Relaxed structures from a DFT study of these cases:
- the reaction Hf(NMe2)4 → C8H23HfN4* + H* (by C-H scission; Hf(NMe2)4 = tetrakis(dimethylamido)hafnium) at a full inhibitor layer of butylphosphonic acid (bound by BuPO3H2 → PC4H10O3* + ½ H2; 5.7 per nm²), less one molecule per cell, on bare Ru(0001)
- tetrakis(dimethylamido)hafnium adsorbed on a full inhibitor layer of butylphosphonic acid (bound by BuPO3H2 → PC4H10O3* + ½ H2; 5.7 per nm²), less one molecule per cell, on bare Ru(0001)
- the reaction Hf(NMe2)4 → Hf(NMe2)3* + NMe2* (Hf(NMe2)4 = tetrakis(dimethylamido)hafnium) at a full inhibitor layer of butylphosphonic acid (bound by BuPO3H2 → PC4H10O3* + ½ H2; 5.7 per nm²), less one molecule per cell, on bare Ru(0001)
- the reaction [C4H10O3P]H* + Hf(NMe2)4 → [C4H10O3P]Hf(NMe2)3* + HNMe2 (Hf(NMe2)4 = tetrakis(dimethylamido)hafnium) at a full inhibitor layer of butylphosphonic acid (bound by BuPO3H2 → PC4H10O3* + ½ H2; 5.7 per nm²), less one molecule per cell, on bare Ru(0001)
- the reaction [C4H10O3P]H* + Hf(NMe2)4 → [C4H10O3P]Hf(NMe2)3* + HNMe2 (Hf(NMe2)4 = tetrakis(dimethylamido)hafnium) at a full inhibitor layer of butylphosphonic acid (bound by BuPO3H2 → PC4H10O3* + ½ H2; 5.7 per nm²) on bare Ru(0001)
- the reaction Hf(NMe2)4 → Hf(NMe2)3* + NMe2* (Hf(NMe2)4 = tetrakis(dimethylamido)hafnium) at a full inhibitor layer of butylphosphonic acid (bound by BuPO3H2 → PC4H10O3* + ½ H2; 5.7 per nm²) on bare Ru(0001)
- tetrakis(dimethylamido)hafnium adsorbed on a full inhibitor layer of butylphosphonic acid (bound by BuPO3H2 → PC4H10O3* + ½ H2; 5.7 per nm²) on bare Ru(0001)
- the reaction Hf(NMe2)4 → C8H23HfN4* + H* (by C-H scission; Hf(NMe2)4 = tetrakis(dimethylamido)hafnium) at a full inhibitor layer of butylphosphonic acid (bound by BuPO3H2 → PC4H10O3* + ½ H2; 5.7 per nm²) on bare Ru(0001)

They can include metastable forms and reference structures, such as a clean host or a free molecule. Learned potentials proposed many of the starting structures, and made any amorphous part.

A slab (C40H104HfN4O24P8Ru100), relaxed in r2SCAN+rVV10 with the first 50 atoms held:
281
Lattice="13.485 0 0 -6.7425 11.6784 0 0 0 35" pbc="T T F"
Ru 0 1.557 6
Ru 2.697 1.557 6
Ru 5.394 1.557 6
Ru 8.091 1.557 6
Ru 10.788 1.557 6
Ru -1.349 3.893 6
Ru 1.348 3.893 6
Ru 4.045 3.893 6
Ru 6.742 3.893 6
Ru 9.439 3.893 6
Ru -2.697 6.229 6
Ru 0 6.229 6
Ru 2.697 6.229 6
Ru 5.394 6.229 6
Ru 8.091 6.229 6
Ru -4.046 8.564 6
Ru -1.349 8.564 6
Ru 1.348 8.564 6
Ru 4.045 8.564 6
Ru 6.742 8.564 6
Ru -5.394 10.9 6
Ru -2.697 10.9 6
Ru 0 10.9 6
Ru 2.697 10.9 6
Ru 5.394 10.9 6
Ru 1.348 0.779 8.126
Ru 4.045 0.779 8.126
Ru 6.742 0.779 8.126
Ru 9.439 0.779 8.126
Ru 12.136 0.779 8.126
Ru 0 3.114 8.126
Ru 2.697 3.114 8.126
Ru 5.394 3.114 8.126
Ru 8.091 3.114 8.126
Ru 10.788 3.114 8.126
Ru -1.349 5.45 8.126
Ru 1.348 5.45 8.126
Ru 4.045 5.45 8.126
Ru 6.742 5.45 8.126
Ru 9.439 5.45 8.126
Ru -2.697 7.786 8.126
Ru 0 7.786 8.126
Ru 2.697 7.786 8.126
Ru 5.394 7.786 8.126
Ru 8.091 7.786 8.126
Ru -4.046 10.121 8.126
Ru -1.349 10.121 8.126
Ru 1.348 10.121 8.126
Ru 4.045 10.121 8.126
Ru 6.742 10.121 8.126
Ru 10.781 1.556 10.241
Ru -2.7 6.213 10.248
Ru 0 6.229 10.246
Ru 8.095 6.227 10.239
Ru -4.058 8.562 10.231
Ru 4.046 8.572 10.247
Ru 6.741 8.561 10.243
Ru 0.005 1.567 10.259
Ru 2.7 1.559 10.26
Ru 5.4 1.563 10.256
Ru 8.094 1.562 10.27
Ru -1.352 3.889 10.265
Ru 1.343 3.898 10.263
Ru 4.049 3.898 10.264
Ru 6.756 3.897 10.278
Ru 9.428 3.889 10.266
Ru 2.694 6.23 10.254
Ru 5.403 6.227 10.258
Ru -1.348 8.565 10.257
Ru 1.338 8.562 10.274
Ru -5.4 10.907 10.257
Ru -2.684 10.896 10.259
Ru 0.006 10.89 10.28
Ru 2.694 10.89 10.274
Ru 5.392 10.901 10.255
Ru 1.365 0.787 12.31
Ru 4.065 0.781 12.28
Ru 6.732 0.769 12.282
Ru 9.449 0.771 12.3
Ru 12.131 0.814 12.264
Ru -0.016 3.13 12.322
Ru 2.696 3.119 12.289
Ru 5.392 3.125 12.3
Ru 10.775 3.142 12.28
Ru -1.386 5.43 12.276
Ru 9.458 5.437 12.278
Ru 1.347 5.472 12.299
Ru 4.055 5.482 12.286
Ru 6.777 5.477 12.33
Ru -0.046 7.741 12.305
Ru -2.756 7.759 12.256
Ru 2.722 7.794 12.278
Ru 5.424 7.793 12.258
Ru 8.07 7.775 12.255
Ru -4.058 10.115 12.26
Ru -1.337 10.095 12.327
Ru 1.36 10.074 12.339
Ru 4.075 10.117 12.315
Ru 6.751 10.103 12.295
Ru 8.103 3.115 12.357
O 12.114 0.834 14.314
O 4.079 0.712 14.356
O 9.378 0.723 14.409
O 2.638 3.209 14.402
O 0.09 3.265 14.419
O 1.388 5.442 14.398
O -0.556 7.403 14.443
O -2.97 7.963 14.425
O -4.011 10.162 14.365
O 1.548 0.614 14.541
O 6.799 0.691 14.477
O 8.003 2.882 14.55
O 6.707 5.428 14.484
O 4.15 5.668 14.481
O 3.034 7.856 14.476
H -3.556 8.817 14.512
O 4.271 10.175 14.475
O 6.722 10.38 14.514
H 4.161 3.178 14.626
O 5.166 3.381 14.558
O 1.439 9.771 14.555
O -1.287 9.873 14.591
H -6.037 11.129 14.582
H 3.391 6.928 14.721
H -0.058 11.421 14.715
P 1.368 3.98 14.864
P 5.356 11.127 14.921
P -3.848 11.615 14.901
P 8.168 1.441 14.952
P 5.386 4.92 14.983
P -1.539 8.435 14.988
P 2.121 8.751 15.41
H 0.608 7.262 15.486
H 11.049 1.976 16.169
O 1.205 7.724 16.156
H 0.114 1.348 16.261
H 3.103 10.517 16.491
C 8.15 1.151 16.722
H -1.276 3.148 16.673
C 1.453 3.936 16.664
C -1.913 8.205 16.745
H -2.575 11.017 16.733
C -3.603 11.39 16.664
C 5.538 11.39 16.71
H 7.949 0.077 16.821
C 5.351 4.892 16.791
H -2.96 8.527 16.806
C 2.979 9.484 16.803
H 1.165 2.919 16.927
H 2.509 4.025 16.939
H -1.935 7.117 16.879
H 3.982 9.051 16.855
C 12.832 1.114 16.999
H 6.15 1.879 17.043
C 11.757 2.202 16.971
H -4.269 10.579 16.972
H 9.161 1.315 17.094
H 5.026 3.886 17.072
H -0.404 4.978 17.067
H 6.388 4.985 17.127
H 3.465 5.936 17.052
H 6.215 10.608 17.071
H 4.591 11.269 17.228
H 3.599 1.73 17.326
H 1.03 5.926 17.384
H 4.861 6.923 17.368
H 1.917 1.265 17.467
C 7.134 1.948 17.523
H 7.413 3.007 17.504
C 0.614 4.921 17.47
C 4.461 5.909 17.506
C 2.934 0.898 17.592
H -0.892 9.909 17.593
C -1.134 8.873 17.867
H -0.175 1.1 17.989
H 8.776 5.412 18.017
H -0.185 8.36 18.017
O 7.949 9.332 18.098
H 1.307 9.925 18.09
H 10.216 3.088 18.218
C 2.275 9.422 18.154
C 11.04 2.376 18.304
H 2.059 8.388 18.426
H 9.068 7.099 18.501
H 6.009 7.783 18.558
H 10.621 1.435 18.677
H -3.201 5.851 18.827
C 9.216 6.059 18.784
H 6.739 0.393 18.935
C 0.572 4.509 18.936
C 7.035 1.449 18.959
H 0.178 3.49 19.01
H 3.943 4.515 19.029
C 4.344 5.534 18.983
H -2.917 9.345 18.963
H 3.297 11.124 18.985
C 3.125 0.501 19.054
H 11.719 2.745 19.079
H 4.182 0.293 19.248
C -1.953 8.866 19.153
H -4.136 11.23 19.215
H 5.076 2.282 19.282
H 1.597 4.453 19.318
H 4.076 9.591 19.317
C 3.097 10.081 19.255
H 8.029 1.467 19.427
H 5.347 5.474 19.421
H 2.47 6.528 19.406
H -2.183 7.828 19.419
H -1.302 5.426 19.52
O 6.352 7.894 19.454
P 7.471 9.074 19.471
H 5.918 10.87 19.534
H 8.449 3.724 19.623
H 0.095 6.481 19.717
C 6.039 2.24 19.79
C -0.247 5.445 19.807
C 3.476 6.457 19.821
H 1.518 1.672 19.912
H 3.05 2.523 19.864
H 6.365 3.271 19.935
H 3.897 7.462 19.871
C 2.597 1.542 20.031
H 7.626 5.967 20.017
N 8.627 5.788 20.113
H -0.964 10.557 20.083
C 6.661 10.482 20.239
C -1.255 9.532 20.325
H -6.054 11.256 20.33
C 8.804 4.363 20.436
O 8.489 8.556 20.494
H 9.865 4.165 20.581
H -0.352 8.989 20.611
C 2.403 10.037 20.609
H 1.452 10.572 20.573
H 5.877 1.796 20.775
H 3.385 6.085 20.845
H -0.189 5.166 20.861
H 2.192 9.007 20.91
H 2.792 1.262 21.069
H -1.909 9.578 21.199
H 8.264 4.122 21.352
H 3.013 10.496 21.388
H 5.214 9.487 21.496
H 11.532 0.278 21.615
H 6.157 6.848 21.58
C 6.038 10.202 21.604
H -4.19 10.502 21.685
Hf 9.025 7.281 22.032
H -1.831 4.49 22.33
H 5.857 5.251 22.288
H 6.779 9.728 22.258
C 5.529 11.477 22.268
H 13.103 0.508 22.355
H -0.639 6.807 22.381
C 6.23 6.266 22.505
N -2.709 6.406 22.66
C -4.077 10.385 22.762
H 9.964 4.466 22.857
H -1.623 8.184 22.902
C -2.573 4.994 22.968
N 7.587 6.239 23.016
C -1.489 7.109 23.01
N -4.153 8.993 23.135
H -3.11 10.831 23.051
H 5.532 6.721 23.224
H -4.858 10.988 23.259
H 4.086 10.519 23.576
C 4.927 11.214 23.641
H -2.242 4.856 24.009
H 11.309 0.455 24.106
H -1.207 6.902 24.054
H 7.33 4.489 24.17
C 7.666 5.533 24.275
H 5.669 10.768 24.309
H 8.69 5.517 24.649
C -3.976 8.843 24.566
H -3.989 7.788 24.855
H -3.016 9.264 24.903
H 7.032 6 25.043
H -4.771 9.353 25.131

A slab (C38H97HfN3O24P8Ru100), relaxed in r2SCAN+rVV10 with the first 50 atoms held:
271
Lattice="13.485 0 0 -6.7425 11.6784 0 0 0 35" pbc="T T F"
Ru 0 1.557 6
Ru 2.697 1.557 6
Ru 5.394 1.557 6
Ru 8.091 1.557 6
Ru 10.788 1.557 6
Ru -1.349 3.893 6
Ru 1.348 3.893 6
Ru 4.045 3.893 6
Ru 6.742 3.893 6
Ru 9.439 3.893 6
Ru -2.697 6.229 6
Ru 0 6.229 6
Ru 2.697 6.229 6
Ru 5.394 6.229 6
Ru 8.091 6.229 6
Ru -4.046 8.564 6
Ru -1.349 8.564 6
Ru 1.348 8.564 6
Ru 4.045 8.564 6
Ru 6.742 8.564 6
Ru -5.394 10.9 6
Ru -2.697 10.9 6
Ru 0 10.9 6
Ru 2.697 10.9 6
Ru 5.394 10.9 6
Ru 1.348 0.779 8.126
Ru 4.045 0.779 8.126
Ru 6.742 0.779 8.126
Ru 9.439 0.779 8.126
Ru 12.136 0.779 8.126
Ru 0 3.114 8.126
Ru 2.697 3.114 8.126
Ru 5.394 3.114 8.126
Ru 8.091 3.114 8.126
Ru 10.788 3.114 8.126
Ru -1.349 5.45 8.126
Ru 1.348 5.45 8.126
Ru 4.045 5.45 8.126
Ru 6.742 5.45 8.126
Ru 9.439 5.45 8.126
Ru -2.697 7.786 8.126
Ru 0 7.786 8.126
Ru 2.697 7.786 8.126
Ru 5.394 7.786 8.126
Ru 8.091 7.786 8.126
Ru -4.046 10.121 8.126
Ru -1.349 10.121 8.126
Ru 1.348 10.121 8.126
Ru 4.045 10.121 8.126
Ru 6.742 10.121 8.126
Ru 10.778 1.557 10.239
Ru -2.7 6.213 10.248
Ru -0.001 6.229 10.247
Ru 8.095 6.227 10.238
Ru -4.057 8.562 10.231
Ru 4.046 8.572 10.248
Ru 6.741 8.561 10.242
Ru 0.006 1.569 10.257
Ru 2.7 1.558 10.259
Ru 5.4 1.562 10.257
Ru 8.093 1.561 10.271
Ru -1.352 3.889 10.265
Ru 1.343 3.899 10.262
Ru 4.05 3.898 10.263
Ru 6.757 3.896 10.277
Ru 9.428 3.889 10.266
Ru 2.694 6.231 10.255
Ru 5.403 6.228 10.257
Ru -1.347 8.565 10.259
Ru 1.338 8.562 10.276
Ru -5.4 10.907 10.257
Ru -2.683 10.896 10.26
Ru 0.006 10.89 10.282
Ru 2.693 10.89 10.275
Ru 5.391 10.9 10.253
Ru 1.364 0.788 12.308
Ru 4.063 0.78 12.283
Ru 6.73 0.769 12.285
Ru 9.446 0.771 12.302
Ru 12.13 0.814 12.254
Ru -0.013 3.13 12.324
Ru 2.699 3.119 12.285
Ru 5.393 3.126 12.3
Ru 10.775 3.141 12.279
Ru -1.385 5.429 12.277
Ru 9.458 5.436 12.277
Ru 1.349 5.473 12.298
Ru 4.056 5.483 12.287
Ru 6.779 5.477 12.324
Ru -0.046 7.741 12.308
Ru -2.755 7.758 12.254
Ru 2.723 7.794 12.281
Ru 5.424 7.793 12.258
Ru 8.07 7.775 12.254
Ru -4.06 10.114 12.259
Ru -1.338 10.094 12.331
Ru 1.358 10.073 12.343
Ru 4.074 10.118 12.316
Ru 6.75 10.103 12.294
Ru 8.103 3.114 12.358
O 12.109 0.843 14.294
O 4.07 0.702 14.364
O 9.363 0.715 14.41
O 2.655 3.211 14.39
O 0.11 3.269 14.426
O 1.402 5.446 14.397
O -2.969 7.957 14.417
O -4.024 10.154 14.366
O 1.541 0.613 14.54
O 6.787 0.694 14.483
O 6.72 5.433 14.469
O 4.163 5.672 14.482
O -0.552 7.402 14.452
O 3.039 7.864 14.489
H -3.558 8.807 14.506
O 4.266 10.185 14.482
O 6.716 10.388 14.514
O 8.002 2.878 14.554
H 4.17 3.187 14.624
O 5.177 3.385 14.559
O 1.429 9.764 14.559
O -1.295 9.868 14.608
H -6.042 11.14 14.578
H 3.394 6.938 14.732
H -0.078 11.426 14.724
P 1.389 3.985 14.861
P 5.354 11.141 14.913
P -3.86 11.606 14.903
P 8.157 1.437 14.96
P 5.402 4.926 14.979
P -1.543 8.427 14.998
P 2.116 8.754 15.421
H 0.612 7.258 15.502
H 10.969 1.962 16.096
H 0.087 1.429 16.188
O 1.213 7.718 16.172
H -1.365 3.191 16.451
H 3.104 10.536 16.472
C 8.161 1.15 16.736
C 1.526 3.935 16.658
C -1.945 8.167 16.745
H -2.597 10.961 16.706
C -3.612 11.373 16.665
C 5.55 11.454 16.695
C 11.7 2.267 16.849
C 5.382 4.908 16.786
H -1.988 7.075 16.845
H -2.989 8.5 16.802
C 2.961 9.514 16.81
H 7.819 0.116 16.86
C -0.681 1.207 16.928
H 1.338 2.892 16.914
H 2.582 4.113 16.889
H 3.956 9.068 16.899
H 9.206 1.172 17.048
H 3.585 6.091 17.044
H -4.293 10.588 17.004
H 4.971 3.935 17.074
H 6.424 4.912 17.112
H 6.258 10.703 17.065
H 3.559 1.76 17.171
H -0.386 4.825 17.158
H 4.615 11.31 17.232
H 6.291 2.083 17.264
H 5.067 6.979 17.33
H 7.7 3.114 17.447
H 0.987 5.874 17.436
C 0.649 4.838 17.515
C 4.584 6.004 17.489
C 3.024 0.899 17.589
C 7.336 2.093 17.596
H 1.975 1.192 17.67
H -0.997 9.844 17.725
H -0.212 1.252 17.919
C -1.183 8.777 17.909
H -0.208 8.302 18.01
H 1.253 9.985 18.044
H 10.182 3.213 18.095
C 2.229 9.504 18.149
C 11.03 2.528 18.192
O 8.068 9.349 18.434
H 2.024 8.48 18.466
H 10.656 1.603 18.643
H 4.642 0.447 18.934
H 11.731 2.964 18.909
H 5.992 8.004 18.939
H 3.164 11.276 18.927
C 3.555 0.584 18.985
H 0.364 3.346 19.033
C 0.693 4.39 18.972
C 4.446 5.677 18.976
C 7.419 1.723 19.073
H 4.107 4.638 19.05
H -2.972 9.064 19.073
H 6.953 0.741 19.225
C -1.984 8.611 19.197
C 3.023 10.232 19.229
H 1.733 4.39 19.318
H 2.488 6.541 19.252
H 4.027 9.797 19.301
H 5.941 11.241 19.304
H -3.598 11.3 19.312
H 8.471 1.605 19.355
H -2.165 7.541 19.355
H 5.432 5.7 19.456
H -1.204 5.233 19.571
H 3.561 2.644 19.67
H 5.716 2.901 19.715
C 3.469 6.564 19.73
P 7.385 9.427 19.735
H 3.805 7.601 19.766
O 6.143 8.392 19.81
H 7.263 3.726 19.873
C -0.158 5.252 19.887
H 0.168 6.297 19.866
H 0.732 0.085 19.972
C 3.213 1.663 20.003
C 6.766 2.758 19.976
H 2.132 1.748 20.141
C 6.667 11.034 20.094
H -3.278 5.815 20.209
H -1.13 10.268 20.306
C -1.284 9.19 20.415
H 1.351 10.635 20.548
H 8.498 5.876 20.647
H -0.303 8.731 20.567
C 2.346 10.188 20.591
H 3.341 6.222 20.76
H 11.297 0.962 20.898
H -0.117 4.909 20.924
H 2.231 9.158 20.939
H 3.664 1.463 20.978
H 6.811 2.468 21.028
C 9.503 5.646 21.033
O 8.209 9.06 20.997
H 9.513 4.573 21.277
H -1.871 9.026 21.322
H 2.923 10.733 21.342
H -0.675 1.646 21.449
C 6.016 11.173 21.466
H 5.271 10.38 21.599
C 12.083 0.849 21.652
H 5.545 5.197 21.957
H -1.578 6.498 21.998
N -3.68 6.466 22.196
H 6.773 11.029 22.247
H 4.772 7.599 22.273
H 7.128 4.748 22.616
Hf 8.334 7.781 22.552
C -2.357 6.239 22.728
C 6.25 5.374 22.783
N 6.632 6.764 22.871
C 11.497 1.021 23.046
H -2.211 5.184 23.003
H -3.189 9.747 23.049
C 5.499 7.646 23.095
H 10.99 1.982 23.153
H 5.831 8.691 23.172
H 10.77 0.234 23.265
H -2.203 6.845 23.623
H 5.764 5.034 23.709
H 12.278 0.968 23.809
H 4.98 7.409 24.034
C -3.642 9.823 24.045
N -4.728 8.871 24.193
H -3.988 10.86 24.163
H -2.844 9.65 24.781
H 7.289 8.245 25.545
C 8.101 8.971 25.477
H 7.68 9.974 25.642
H -4.685 8.772 26.301
